Relaxed structures from a DFT study of Ti substituting for Cu at the (112)[1-10] symmetric tilt grain boundary in θ-CuAl2

They can include metastable forms and reference structures, such as a clean host or a free molecule. Learned potentials proposed many of the starting structures, and made any amorphous part.

A periodic cell (Al92Cu45Ti), relaxed in r2SCAN with the first 26 atoms held:
138
Lattice="8.4873 4.8752 0 0 9.7504 0 0 0 24.1337" pbc="T T T"
Cu 2.206 10.492 0.028
Al 5.259 6.214 0.235
Cu 5.397 8.657 0.212
Al 5.373 11.349 0.301
Al 1.018 3.475 0.866
Al 1.043 8.431 1.056
Cu 7.33 7.245 1.544
Cu 3.241 7.186 1.645
Cu 7.439 12.091 1.563
Cu 3.236 2.311 1.651
Al 3.938 4.649 1.85
Al 6.684 4.675 1.794
Al 3.839 9.618 1.832
Al 6.823 9.653 1.849
Cu 1.075 7.252 22.241
Cu 5.279 7.357 22.188
Al 4.603 9.841 22.171
Cu 5.276 12.266 22.185
Cu 1.073 2.346 22.286
Al 7.438 8.477 22.813
Al 7.352 13.242 23.09
Al 3.236 3.047 23.456
Al 3.141 7.976 23.458
Al 8.261 5.855 23.911
Al 8.46 10.733 23.936
Cu 2.489 5.522 24.067
Al 1.093 1.105 2.402
Al 1.139 5.88 2.39
Al 5.329 7.3 3.086
Al 5.351 12.137 3.069
Cu 7.463 6.051 3.734
Al 2.435 3.546 3.825
Cu 3.244 6.013 3.808
Al 2.446 8.413 3.821
Al 8.269 8.437 3.767
Cu 3.234 10.906 3.827
Cu 7.5 10.94 3.792
Al 8.266 13.338 3.762
Al 5.368 4.741 4.456
Al 5.368 9.618 4.46
Al 1.112 1.239 5.21
Al 1.136 6.113 5.214
Cu 7.495 4.854 5.83
Al 6.741 7.297 5.847
Al 4.023 2.4 5.886
Cu 3.252 4.831 5.897
Al 4.018 7.267 5.878
Cu 3.251 9.708 5.881
Cu 7.5 9.742 5.855
Al 6.727 12.177 5.87
Al 1.139 3.587 6.522
Al 1.119 8.461 6.514
Al 5.394 4.907 7.276
Al 5.37 9.83 7.284
Al 8.316 6.149 7.885
Cu 3.233 8.505 7.946
Cu 7.517 8.554 7.912
Al 2.476 10.981 7.949
Cu 7.528 13.405 7.939
Cu 3.264 3.64 7.993
Al 2.47 6.089 7.973
Al 8.286 11.031 7.97
Al 5.391 7.284 8.553
Al 5.401 12.174 8.665
Al 1.149 3.816 9.331
Al 1.126 8.673 9.339
Al 6.846 5.022 9.833
Al 6.728 9.832 9.849
Al 4.049 4.866 9.991
Al 3.882 9.698 9.98
Cu 3.262 2.402 10.114
Cu 3.235 7.284 10.079
Cu 7.534 7.411 10.074
Cu 7.397 12.245 10.25
Al 1.123 6.221 10.931
Al 1.185 1.387 10.995
Al 5.428 6.852 11.257
Al 5.197 11.382 11.466
Al 0.053 3.887 11.837
Al 0.081 8.823 11.861
Ti 5.816 4.195 12.074
Cu 6.096 9.124 12.149
Cu 3.33 5.885 12.253
Al 3.188 8.362 12.284
Al 3.11 3.277 12.387
Al 7.429 11.223 12.923
Al 7.44 6.209 13.051
Cu 1.05 2.52 13.614
Cu 1.116 7.407 13.593
Cu 5.201 7.302 13.682
Al 1.575 5.008 13.82
Al 1.769 9.917 13.84
Cu 5.164 12.236 13.84
Al 4.487 9.887 13.979
Al 4.338 4.968 14.232
Al 7.302 8.7 14.451
Al 7.305 13.572 14.491
Al 3.066 2.431 15.226
Al 3.118 7.318 15.173
Al 0.22 1.287 15.828
Cu 0.936 3.706 15.833
Al 0.2 6.188 15.821
Cu 0.974 8.566 15.797
Cu 5.219 8.546 15.901
Al 6.023 11.026 15.934
Cu 5.24 3.655 16.006
Al 6.059 6.189 15.963
Al 3.088 4.981 16.606
Al 3.102 9.821 16.555
Al 7.339 8.513 17.293
Al 7.373 13.383 17.308
Al 1.742 2.451 17.92
Cu 0.983 4.891 17.927
Al 1.739 7.334 17.918
Cu 0.988 9.767 17.914
Cu 5.23 4.913 18.023
Al 4.458 7.351 17.999
Cu 5.232 9.788 17.993
Al 4.44 12.214 18.037
Al 7.364 6.169 18.609
Al 7.359 11.039 18.599
Al 3.115 4.832 19.405
Al 3.107 9.712 19.361
Cu 0.988 1.221 20.017
Al 0.195 3.598 19.997
Cu 0.991 6.098 20.007
Al 0.211 8.488 20.005
Al 6.035 3.666 20.074
Cu 5.246 6.141 20.077
Al 6.018 8.548 20.067
Cu 5.252 10.993 20.086
Al 3.119 2.482 20.698
Al 3.121 7.38 20.685
Al 7.374 5.94 21.389
Al 7.392 10.924 21.403
Al 1.716 4.742 21.916
Al 1.746 9.653 21.927
Al 4.537 4.926 22.094

A periodic cell (Al92Cu45Ti), relaxed in r2SCAN with the first 26 atoms held:
138
Lattice="8.4873 4.8752 0 0 9.7504 0 0 0 24.1337" pbc="T T T"
Cu 2.206 10.492 0.028
Al 5.259 6.214 0.235
Cu 5.397 8.657 0.212
Al 5.373 11.349 0.301
Al 1.018 3.475 0.866
Al 1.043 8.431 1.056
Cu 7.33 7.245 1.544
Cu 3.241 7.186 1.645
Cu 7.439 12.091 1.563
Cu 3.236 2.311 1.651
Al 3.938 4.649 1.85
Al 6.684 4.675 1.794
Al 3.839 9.618 1.832
Al 6.823 9.653 1.849
Cu 1.075 7.252 22.241
Cu 5.279 7.357 22.188
Al 4.603 9.841 22.171
Cu 5.276 12.266 22.185
Cu 1.073 2.346 22.286
Al 7.438 8.477 22.813
Al 7.352 13.242 23.09
Al 3.236 3.047 23.456
Al 3.141 7.976 23.458
Al 8.261 5.855 23.911
Al 8.46 10.733 23.936
Cu 2.489 5.522 24.067
Al 1.098 1.105 2.405
Al 1.14 5.875 2.386
Al 5.33 7.304 3.077
Al 5.352 12.133 3.073
Cu 7.463 6.051 3.74
Al 2.432 3.542 3.819
Cu 3.246 6.017 3.81
Al 2.455 8.417 3.829
Al 8.267 8.437 3.773
Cu 3.239 10.902 3.828
Cu 7.506 10.943 3.787
Al 8.274 13.34 3.755
Al 5.37 4.739 4.451
Al 5.373 9.618 4.459
Al 1.121 1.237 5.208
Al 1.136 6.114 5.212
Cu 7.504 4.872 5.837
Cu 7.499 9.726 5.846
Al 4.022 2.395 5.88
Cu 3.257 4.827 5.888
Al 4.026 7.273 5.888
Al 6.733 7.296 5.862
Cu 3.261 9.712 5.899
Al 6.734 12.18 5.852
Al 1.125 3.58 6.501
Al 1.145 8.461 6.508
Al 5.38 4.958 7.273
Al 5.395 9.786 7.289
Cu 7.525 8.52 7.932
Al 8.319 11.035 7.878
Cu 7.515 13.423 7.907
Cu 3.245 3.632 7.963
Al 2.497 6.104 7.955
Al 8.291 6.148 7.963
Cu 3.28 8.505 7.987
Al 2.49 10.955 7.978
Al 5.398 12.162 8.578
Al 5.411 7.293 8.691
Al 1.123 3.651 9.292
Al 1.149 8.741 9.279
Al 6.723 4.943 9.834
Al 6.856 9.912 9.818
Al 3.835 4.776 10.047
Al 4.049 9.731 10.01
Cu 3.258 2.365 10.079
Cu 3.275 7.302 10.137
Cu 7.477 12.323 10.149
Cu 7.428 7.347 10.242
Al 1.078 6.15 10.523
Al 1.177 1.375 10.974
Al 5.313 11.644 11.335
Al 5.277 6.431 11.464
Al 0.146 3.94 11.84
Al 0.279 8.736 11.812
Ti 5.911 8.978 12.03
Cu 6.345 4.12 12.137
Cu 2.949 5.869 12.206
Al 3.083 3.219 12.353
Al 3.183 8.353 12.373
Al 7.489 11.14 12.892
Al 7.446 6.306 12.963
Cu 1.149 7.341 13.636
Cu 1.047 2.528 13.661
Cu 5.253 12.251 13.704
Cu 5.175 7.347 13.819
Al 4.578 4.944 13.902
Al 1.685 9.928 13.876
Al 1.725 4.941 14.013
Al 4.362 9.969 14.053
Al 7.324 8.75 14.473
Al 7.365 13.539 14.466
Al 3.123 2.489 15.146
Al 3.106 7.289 15.26
Al 0.171 1.286 15.847
Cu 0.965 8.571 15.83
Cu 0.934 3.66 15.883
Cu 5.231 3.687 15.912
Al 0.193 6.18 15.866
Al 5.986 6.169 15.918
Cu 5.219 8.59 15.934
Al 6.036 11.07 15.943
Al 3.104 4.951 16.568
Al 3.1 9.87 16.56
Al 7.33 8.518 17.31
Al 7.35 13.392 17.298
Al 1.754 2.446 17.943
Cu 0.987 4.89 17.944
Al 1.744 7.331 17.936
Cu 0.985 9.765 17.925
Cu 5.228 4.918 17.984
Al 4.455 7.36 18.009
Cu 5.226 9.803 18.011
Al 4.456 12.233 17.992
Al 7.356 6.173 18.593
Al 7.361 11.043 18.615
Al 3.113 4.839 19.383
Al 3.11 9.716 19.375
Cu 0.984 1.219 20.016
Al 0.191 3.6 20.005
Cu 0.985 6.101 20.021
Al 0.202 8.485 20.01
Al 6.022 3.671 20.054
Cu 5.244 6.135 20.066
Al 6.019 8.555 20.078
Cu 5.244 11.008 20.086
Al 3.115 2.49 20.692
Al 3.121 7.376 20.689
Al 7.371 5.931 21.383
Al 7.382 10.928 21.412
Al 1.716 4.744 21.918
Al 1.748 9.65 21.928
Al 4.54 4.925 22.088

A periodic cell (Al92Cu45Ti), relaxed in r2SCAN with the first 26 atoms held:
138
Lattice="8.4873 4.8752 0 0 9.7504 0 0 0 24.1337" pbc="T T T"
Cu 2.206 10.492 0.028
Al 5.259 6.214 0.235
Cu 5.397 8.657 0.212
Al 5.373 11.349 0.301
Al 1.018 3.475 0.866
Al 1.043 8.431 1.056
Cu 7.33 7.245 1.544
Cu 3.241 7.186 1.645
Cu 7.439 12.091 1.563
Cu 3.236 2.311 1.651
Al 3.938 4.649 1.85
Al 6.684 4.675 1.794
Al 3.839 9.618 1.832
Al 6.823 9.653 1.849
Cu 1.075 7.252 22.241
Cu 5.279 7.357 22.188
Al 4.603 9.841 22.171
Cu 5.276 12.266 22.185
Cu 1.073 2.346 22.286
Al 7.438 8.477 22.813
Al 7.352 13.242 23.09
Al 3.236 3.047 23.456
Al 3.141 7.976 23.458
Al 8.261 5.855 23.911
Al 8.46 10.733 23.936
Cu 2.489 5.522 24.067
Al 1.078 1.106 2.396
Al 1.126 5.873 2.383
Al 5.32 7.3 3.072
Al 5.353 12.133 3.065
Cu 7.443 6.052 3.735
Al 2.414 3.541 3.808
Cu 3.223 6.015 3.794
Al 2.435 8.416 3.804
Al 8.251 8.434 3.778
Cu 3.22 10.909 3.808
Cu 7.495 10.936 3.797
Al 8.254 13.34 3.761
Al 5.344 4.745 4.446
Al 5.365 9.618 4.44
Al 1.088 1.241 5.19
Al 1.12 6.104 5.206
Cu 7.457 4.863 5.826
Al 4.029 7.269 5.828
Al 6.681 12.191 5.837
Al 4.005 2.406 5.869
Cu 3.227 4.81 5.868
Al 6.712 7.293 5.866
Cu 3.246 9.718 5.851
Cu 7.486 9.717 5.866
Al 1.086 8.474 6.444
Al 1.112 3.559 6.512
Al 5.336 4.94 7.301
Al 5.39 9.8 7.258
Al 8.24 11.051 7.847
Al 2.488 6.103 7.86
Al 8.223 6.132 7.936
Cu 3.223 8.496 7.874
Al 2.455 10.999 7.889
Cu 7.451 13.457 7.933
Cu 3.251 3.64 7.984
Cu 7.506 8.496 7.962
Al 5.395 7.292 8.6
Al 5.369 12.147 8.63
Al 1.118 8.902 9.167
Al 1.134 3.445 9.292
Al 4.095 9.786 9.764
Al 6.877 9.843 9.897
Al 6.777 4.944 10.031
Cu 3.194 7.424 10.029
Cu 3.276 2.332 10.107
Al 3.864 4.82 10.082
Al 1.065 6.087 10.139
Cu 7.447 12.288 10.116
Cu 7.501 7.366 10.343
Al 1.259 1.326 11.2
Al 5.269 6.736 11.323
Al 5.33 11.533 11.443
Al 0.739 8.366 11.687
Al 0.382 4.131 11.907
Ti 2.735 6.127 12.232
Al 3.494 8.695 12.157
Cu 6.338 9.081 12.151
Cu 6.812 13.499 12.258
Al 3.124 3.289 12.378
Al 7.459 6.156 12.901
Al 7.417 11.095 13.281
Cu 1.048 2.45 13.674
Al 4.749 4.994 13.7
Cu 5.225 7.413 13.659
Cu 1.03 7.337 13.846
Cu 5.227 12.326 13.768
Al 1.868 9.888 13.898
Al 4.649 9.978 13.982
Al 1.801 4.896 14.193
Al 7.384 8.558 14.491
Al 7.398 13.623 14.606
Al 3.176 7.285 15.081
Al 3.136 2.452 15.202
Al 0.22 1.258 15.872
Cu 5.231 3.767 15.907
Al 6.008 6.181 15.887
Cu 1.043 8.574 15.892
Cu 5.255 8.564 15.899
Cu 0.962 3.627 15.952
Al 0.169 6.17 15.979
Al 6.014 11.106 15.961
Al 3.14 9.842 16.543
Al 3.129 4.994 16.64
Al 7.338 8.499 17.324
Al 7.362 13.405 17.352
Al 1.78 2.436 17.982
Cu 0.991 4.876 17.997
Cu 5.25 4.916 18.013
Al 1.783 7.322 17.975
Al 4.482 7.354 17.977
Cu 1.011 9.758 17.957
Cu 5.237 9.796 17.99
Al 4.475 12.246 17.988
Al 7.377 6.166 18.615
Al 7.374 11.033 18.616
Al 3.13 4.844 19.413
Al 3.131 9.711 19.378
Cu 1.002 1.216 20.034
Al 0.189 3.589 20.032
Cu 0.991 6.102 20.043
Al 0.213 8.483 20.032
Al 6.038 3.671 20.07
Cu 5.256 6.142 20.069
Al 6.02 8.555 20.076
Cu 5.255 10.999 20.078
Al 3.125 2.486 20.706
Al 3.129 7.378 20.703
Al 7.376 5.939 21.391
Al 7.386 10.923 21.418
Al 1.718 4.741 21.928
Al 1.758 9.653 21.935
Al 4.537 4.928 22.092

A periodic cell (Al92Cu45Ti), relaxed in r2SCAN with the first 26 atoms held:
138
Lattice="8.4873 4.8752 0 0 9.7504 0 0 0 24.1337" pbc="T T T"
Cu 2.206 10.492 0.028
Al 5.259 6.214 0.235
Cu 5.397 8.657 0.212
Al 5.373 11.349 0.301
Al 1.018 3.475 0.866
Al 1.043 8.431 1.056
Cu 7.33 7.245 1.544
Cu 3.241 7.186 1.645
Cu 7.439 12.091 1.563
Cu 3.236 2.311 1.651
Al 3.938 4.649 1.85
Al 6.684 4.675 1.794
Al 3.839 9.618 1.832
Al 6.823 9.653 1.849
Cu 1.075 7.252 22.241
Cu 5.279 7.357 22.188
Al 4.603 9.841 22.171
Cu 5.276 12.266 22.185
Cu 1.073 2.346 22.286
Al 7.438 8.477 22.813
Al 7.352 13.242 23.09
Al 3.236 3.047 23.456
Al 3.141 7.976 23.458
Al 8.261 5.855 23.911
Al 8.46 10.733 23.936
Cu 2.489 5.522 24.067
Al 1.087 1.102 2.398
Al 1.128 5.881 2.383
Al 5.322 7.286 3.081
Al 5.346 12.097 3.073
Cu 7.453 6.022 3.716
Al 8.254 13.293 3.747
Al 2.413 3.525 3.821
Cu 3.228 6.001 3.808
Al 2.43 8.396 3.823
Al 8.249 8.401 3.774
Cu 3.203 10.879 3.837
Cu 7.491 10.889 3.796
Al 5.332 4.711 4.405
Al 5.338 9.597 4.467
Al 1.075 1.186 5.218
Al 1.102 6.058 5.201
Cu 7.44 4.788 5.782
Al 6.696 7.242 5.819
Al 6.678 12.088 5.811
Al 3.99 2.357 5.898
Cu 3.209 4.794 5.887
Al 3.985 7.24 5.909
Cu 7.464 9.639 5.869
Cu 3.222 9.672 5.9
Al 1.1 3.545 6.525
Al 1.094 8.405 6.5
Al 5.322 4.869 7.177
Al 5.358 9.709 7.298
Al 8.21 6.007 7.792
Cu 7.46 13.272 7.84
Al 8.254 10.949 7.889
Cu 3.217 3.603 7.987
Al 2.426 6.069 7.976
Cu 7.503 8.424 7.991
Cu 3.198 8.482 7.991
Al 2.418 10.967 7.982
Al 5.366 7.198 8.644
Al 5.364 12.061 8.59
Al 1.03 8.762 9.286
Al 1.147 3.825 9.373
Al 6.431 4.795 9.629
Al 6.833 9.789 9.9
Al 3.982 9.749 9.975
Cu 3.295 2.404 10.121
Al 3.729 4.863 10.127
Cu 3.16 7.327 10.112
Cu 7.442 12.262 10.149
Ti 7.689 7.017 10.266
Al 1.04 6.34 11
Al 5.306 6.765 11.349
Al 1.547 1.413 11.433
Al 5.364 11.613 11.402
Al 0.087 8.966 11.79
Al 0.118 3.968 11.918
Cu 6.157 4.348 12.005
Cu 6.106 9.11 12.082
Cu 3.151 6.118 12.35
Al 3.198 8.563 12.261
Al 3.251 3.396 12.406
Al 7.449 6.394 13.046
Al 7.476 11.159 13.112
Cu 1.131 7.511 13.565
Cu 1.154 2.61 13.704
Cu 5.21 7.515 13.745
Cu 5.31 12.426 13.719
Al 1.672 5.067 13.91
Al 1.841 10.006 13.938
Al 4.604 10.054 13.921
Al 4.655 5.113 13.969
Al 7.417 13.697 14.427
Al 7.375 8.775 14.516
Al 3.216 2.574 15.204
Al 3.146 7.416 15.157
Cu 1.031 8.644 15.819
Al 0.243 1.377 15.854
Cu 1.046 3.768 15.885
Cu 5.31 3.809 15.919
Al 0.259 6.259 15.86
Al 6.078 6.301 15.925
Cu 5.254 8.687 15.91
Al 6.08 11.156 15.911
Al 3.161 5.097 16.56
Al 3.154 9.944 16.557
Al 7.391 8.577 17.303
Al 7.412 13.452 17.288
Cu 1.029 4.954 17.949
Al 1.788 7.393 17.935
Cu 1.03 9.828 17.925
Al 1.808 2.508 17.957
Cu 5.277 4.979 17.995
Al 4.495 7.419 17.988
Cu 5.276 9.859 17.996
Al 4.506 12.299 17.973
Al 7.398 6.228 18.606
Al 7.398 11.106 18.611
Al 3.15 4.874 19.387
Al 3.141 9.746 19.376
Cu 1.016 1.255 20.024
Al 0.211 3.635 19.998
Cu 1.016 6.134 20.022
Al 0.224 8.518 19.997
Al 6.052 3.7 20.065
Cu 5.271 6.172 20.066
Al 6.037 8.587 20.081
Cu 5.266 11.034 20.075
Al 3.131 2.521 20.696
Al 3.14 7.407 20.695
Al 7.391 5.939 21.385
Al 7.4 10.931 21.405
Al 1.724 4.753 21.918
Al 1.759 9.66 21.926
Al 4.537 4.932 22.078

A periodic cell (Al92Cu45Ti), relaxed in r2SCAN with the first 26 atoms held:
138
Lattice="8.4873 4.8752 0 0 9.7504 0 0 0 24.1337" pbc="T T T"
Cu 2.206 10.492 0.028
Al 5.259 6.214 0.235
Cu 5.397 8.657 0.212
Al 5.373 11.349 0.301
Al 1.018 3.475 0.866
Al 1.043 8.431 1.056
Cu 7.33 7.245 1.544
Cu 3.241 7.186 1.645
Cu 7.439 12.091 1.563
Cu 3.236 2.311 1.651
Al 3.938 4.649 1.85
Al 6.684 4.675 1.794
Al 3.839 9.618 1.832
Al 6.823 9.653 1.849
Cu 1.075 7.252 22.241
Cu 5.279 7.357 22.188
Al 4.603 9.841 22.171
Cu 5.276 12.266 22.185
Cu 1.073 2.346 22.286
Al 7.438 8.477 22.813
Al 7.352 13.242 23.09
Al 3.236 3.047 23.456
Al 3.141 7.976 23.458
Al 8.261 5.855 23.911
Al 8.46 10.733 23.936
Cu 2.489 5.522 24.067
Al 1.085 1.108 2.405
Al 1.129 5.879 2.387
Al 5.317 7.298 3.084
Al 5.346 12.13 3.075
Cu 7.447 6.05 3.734
Al 2.417 3.538 3.824
Cu 3.224 6.008 3.81
Al 2.436 8.411 3.821
Al 8.25 8.433 3.785
Cu 3.218 10.9 3.829
Cu 7.489 10.932 3.789
Al 8.254 13.335 3.761
Al 5.343 4.741 4.449
Al 5.344 9.616 4.459
Al 1.091 1.236 5.206
Al 1.109 6.098 5.215
Cu 7.468 4.862 5.82
Al 6.692 12.174 5.839
Al 3.989 2.386 5.901
Cu 3.216 4.815 5.898
Al 3.99 7.254 5.891
Al 6.699 7.294 5.861
Cu 3.22 9.698 5.892
Cu 7.463 9.726 5.856
Al 1.094 3.578 6.539
Al 1.091 8.45 6.503
Al 5.341 4.92 7.269
Al 5.346 9.786 7.295
Al 8.266 6.158 7.909
Cu 7.487 8.548 7.946
Al 8.267 11.048 7.912
Cu 7.461 13.421 7.897
Cu 3.207 3.638 7.995
Al 2.438 6.079 7.992
Cu 3.212 8.482 7.964
Al 2.446 10.96 7.971
Al 5.355 7.255 8.592
Al 5.336 12.136 8.581
Al 1.079 8.71 9.279
Al 1.084 3.806 9.376
Al 6.739 5.006 9.813
Al 3.988 9.71 9.949
Al 6.802 9.91 9.869
Cu 3.212 2.354 10.087
Al 3.914 4.78 10.089
Cu 3.197 7.273 10.099
Cu 7.375 12.323 10.127
Cu 7.394 7.418 10.163
Al 1.084 1.407 10.89
Al 0.989 6.25 10.878
Al 5.336 6.673 11.365
Al 5.267 11.591 11.375
Al 0.151 8.837 11.794
Al 0.036 3.923 11.905
Cu 6.185 4.18 12.014
Cu 6.003 9.091 12.022
Cu 3.112 5.934 12.236
Al 3.357 8.471 12.243
Al 3.109 3.218 12.337
Al 7.419 6.227 13.049
Al 7.401 11.1 13.059
Cu 1.023 2.517 13.638
Ti 1.28 7.343 13.573
Cu 5.191 7.433 13.743
Cu 5.242 12.331 13.706
Al 1.803 9.974 13.798
Al 4.67 4.999 13.876
Al 1.765 4.851 13.986
Al 4.617 9.993 13.96
Al 7.427 13.513 14.413
Al 7.362 8.668 14.494
Al 3.143 2.474 15.106
Al 3.234 7.314 15.424
Al 0.281 6.153 15.839
Cu 1.064 8.602 15.809
Al 0.229 1.276 15.86
Cu 1.012 3.619 15.921
Cu 5.299 3.715 15.89
Al 6.035 6.207 15.892
Cu 5.285 8.634 15.924
Al 6.1 11.091 15.934
Al 3.144 4.91 16.604
Al 3.158 9.918 16.564
Al 7.385 8.524 17.315
Al 7.407 13.419 17.281
Cu 1.019 4.904 17.949
Cu 1.021 9.767 17.931
Al 1.799 2.449 17.981
Cu 5.27 4.914 17.981
Al 1.766 7.343 17.965
Al 4.494 7.379 17.983
Cu 5.278 9.822 18.008
Al 4.496 12.244 17.98
Al 7.386 6.175 18.609
Al 7.412 11.06 18.594
Al 3.144 4.825 19.398
Al 3.146 9.736 19.376
Cu 1.004 1.221 20.021
Al 0.209 3.606 20.004
Cu 1.015 6.101 20.03
Al 0.222 8.491 20.018
Al 6.05 3.677 20.056
Cu 5.258 6.143 20.051
Al 6.041 8.561 20.082
Cu 5.281 11.012 20.083
Al 3.131 2.487 20.706
Al 3.132 7.388 20.682
Al 7.38 5.935 21.388
Al 7.404 10.92 21.406
Al 1.722 4.74 21.924
Al 1.76 9.659 21.93
Al 4.543 4.927 22.079

A periodic cell (Al92Cu45Ti), relaxed in r2SCAN with the first 26 atoms held:
138
Lattice="8.4873 4.8752 0 0 9.7504 0 0 0 24.1337" pbc="T T T"
Cu 2.206 10.492 0.028
Al 5.259 6.214 0.235
Cu 5.397 8.657 0.212
Al 5.373 11.349 0.301
Al 1.018 3.475 0.866
Al 1.043 8.431 1.056
Cu 7.33 7.245 1.544
Cu 3.241 7.186 1.645
Cu 7.439 12.091 1.563
Cu 3.236 2.311 1.651
Al 3.938 4.649 1.85
Al 6.684 4.675 1.794
Al 3.839 9.618 1.832
Al 6.823 9.653 1.849
Cu 1.075 7.252 22.241
Cu 5.279 7.357 22.188
Al 4.603 9.841 22.171
Cu 5.276 12.266 22.185
Cu 1.073 2.346 22.286
Al 7.438 8.477 22.813
Al 7.352 13.242 23.09
Al 3.236 3.047 23.456
Al 3.141 7.976 23.458
Al 8.261 5.855 23.911
Al 8.46 10.733 23.936
Cu 2.489 5.522 24.067
Al 1.087 1.106 2.395
Al 1.128 5.872 2.391
Al 5.317 7.267 3.079
Al 5.354 12.117 3.079
Cu 7.453 6.028 3.737
Al 8.261 13.31 3.749
Al 2.419 3.508 3.819
Cu 3.211 5.978 3.812
Al 2.436 8.381 3.823
Al 8.251 8.417 3.774
Cu 3.236 10.873 3.835
Cu 7.498 10.908 3.79
Al 5.337 4.724 4.447
Al 5.363 9.58 4.437
Al 1.109 1.19 5.178
Al 1.109 6.053 5.247
Cu 7.466 4.804 5.805
Al 6.691 7.256 5.829
Al 6.732 12.14 5.846
Al 4.022 2.329 5.902
Cu 3.224 4.751 5.895
Al 3.998 7.183 5.89
Cu 3.235 9.624 5.881
Cu 7.48 9.7 5.869
Al 1.109 3.525 6.517
Al 1.102 8.425 6.497
Al 5.337 9.62 7.232
Al 5.35 4.866 7.285
Al 8.346 6.136 7.758
Cu 7.486 8.442 7.918
Cu 7.473 13.443 7.935
Cu 3.239 3.541 8
Al 2.507 5.953 8.017
Cu 3.221 8.374 7.973
Al 2.495 10.86 7.961
Al 8.287 10.992 7.958
Al 5.283 11.959 8.489
Al 5.399 7.179 8.653
Al 1.114 3.673 9.312
Al 1.13 8.657 9.311
Al 6.639 9.864 9.754
Al 7.141 5.218 10.022
Cu 3.121 2.265 10.109
Al 4.403 4.47 10.066
Cu 3.288 7.18 10.101
Al 3.802 9.589 10.114
Ti 7.302 12.391 10.176
Cu 7.427 7.551 10.26
Al 1.06 6.186 10.546
Al 1.078 1.537 11.249
Al 5.345 6.716 11.449
Al 5.142 11.505 11.419
Al 0.126 4.087 11.87
Cu 3.093 5.628 11.941
Al 0.264 8.828 11.916
Cu 6.079 9.137 12.021
Cu 6.228 4.219 12.095
Al 3.087 3.194 12.397
Al 3.144 8.152 12.408
Al 7.488 11.334 12.796
Al 7.408 6.277 13.203
Cu 1.018 2.633 13.679
Cu 5.212 12.374 13.74
Cu 1.091 7.505 13.782
Cu 5.264 7.545 13.776
Al 1.747 5.133 13.915
Al 4.591 5.113 13.866
Al 1.793 10.008 13.856
Al 4.506 10.012 13.851
Al 7.355 8.916 14.415
Al 7.362 13.598 14.496
Al 3.118 2.584 15.17
Al 3.163 7.457 15.234
Cu 0.981 3.804 15.848
Al 0.232 1.391 15.854
Cu 5.242 3.811 15.895
Al 0.21 6.282 15.871
Al 6.022 6.292 15.895
Cu 1.013 8.697 15.879
Cu 5.258 8.726 15.903
Al 6.024 11.167 15.879
Al 3.128 5.093 16.53
Al 3.13 9.988 16.55
Al 7.371 8.598 17.28
Al 7.367 13.465 17.3
Al 1.78 2.534 17.934
Cu 1.012 4.974 17.935
Cu 0.996 9.856 17.945
Cu 5.249 4.996 17.971
Al 1.769 7.412 17.951
Al 4.481 7.438 17.968
Cu 5.255 9.88 17.991
Al 4.477 12.308 17.975
Al 7.373 6.252 18.603
Al 7.382 11.114 18.608
Al 3.131 4.877 19.374
Al 3.124 9.764 19.369
Cu 1.001 1.273 20.025
Al 0.196 3.649 19.986
Cu 1.002 6.143 20.022
Al 0.208 8.531 20.011
Al 6.029 3.711 20.054
Cu 5.249 6.178 20.054
Al 6.026 8.591 20.066
Cu 5.258 11.04 20.078
Al 3.129 2.528 20.697
Al 3.126 7.418 20.685
Al 7.377 5.944 21.382
Al 7.393 10.924 21.407
Al 1.719 4.754 21.913
Al 1.759 9.665 21.924
Al 4.536 4.934 22.079
